Relaxed structures: P4/nmm LaOF(100) on C2/m Ga2O3(100)

3 cells of LaOF(100) on 4 of Ga2O3(100), with [001] along [001]; the film is strained by +0.2% and −0.1% in the plane and +0.2% along its normal. The learned potential PET-MAD placed the film on the substrate, for up to three pairs of terminations. DFT then relaxed up to 6 Å on each side of the interface, with the rest of the substrate held and the rest of the film rigid, and the same atoms of each slab alone.

The strained slab of P4/nmm LaOF(100) alone (27 F, 27 La and 27 O atoms), relaxed in r2SCAN+rVV10:
81
Lattice="0 5.807 0 -12.1587 0 0 0 0 30.24" pbc="T T F"
O -9.155 2.109 7.027
O -5.103 2.109 7.027
O -1.05 2.109 7.027
La -11.182 3.254 7.143
La -7.129 3.254 7.143
La -3.076 3.254 7.143
F -9.155 4.848 7.081
F -5.103 4.848 7.08
F -1.05 4.849 7.08
La -9.155 0.721 8.935
La -5.103 0.721 8.935
La -1.05 0.721 8.935
O -11.182 1.989 9.015
O -7.129 1.989 9.015
O -3.076 1.989 9.015
F -11.182 4.867 9.039
F -7.129 4.867 9.039
F -3.076 4.867 9.039
O -9.156 1.953 11.05
O -5.103 1.953 11.05
O -1.05 1.953 11.05
La -11.182 3.215 11.084
La -7.129 3.215 11.084
La -3.076 3.215 11.084
F -9.155 4.858 11.054
F -5.103 4.858 11.053
F -1.05 4.858 11.053
La -9.155 0.694 13.086
La -5.103 0.694 13.086
La -1.05 0.694 13.086
O -11.182 1.951 13.086
O -7.129 1.951 13.086
O -3.076 1.951 13.086
F -11.182 4.854 13.086
F -7.129 4.854 13.086
F -3.076 4.854 13.086
O -9.155 1.951 15.119
O -5.103 1.951 15.119
O -1.05 1.951 15.119
La -11.182 3.208 15.119
La -7.129 3.208 15.119
La -3.076 3.208 15.119
F -9.155 4.854 15.119
F -5.103 4.854 15.119
F -1.05 4.854 15.119
La -9.155 0.694 17.151
La -5.103 0.694 17.151
La -1.05 0.694 17.151
O -11.182 1.951 17.151
O -7.129 1.951 17.151
O -3.076 1.951 17.151
F -11.182 4.854 17.151
F -7.129 4.854 17.151
F -3.076 4.854 17.151
O -9.156 1.941 19.192
O -5.103 1.941 19.192
O -1.05 1.941 19.192
La -11.184 3.201 19.152
La -7.131 3.201 19.152
La -3.078 3.201 19.152
F -9.155 4.856 19.186
F -5.102 4.856 19.186
F -1.049 4.856 19.186
O -11.184 2.006 21.241
O -7.131 2.006 21.241
O -3.078 2.006 21.241
F -11.181 4.869 21.219
F -7.129 4.869 21.219
F -3.076 4.869 21.219
La -9.156 0.725 21.312
La -5.103 0.725 21.312
La -1.051 0.725 21.312
La -11.183 3.251 23.15
La -7.13 3.251 23.15
La -3.077 3.251 23.15
O -9.152 2.073 23.241
O -5.099 2.073 23.241
O -1.046 2.073 23.241
F -9.149 4.846 23.169
F -5.096 4.846 23.169
F -1.043 4.846 23.169
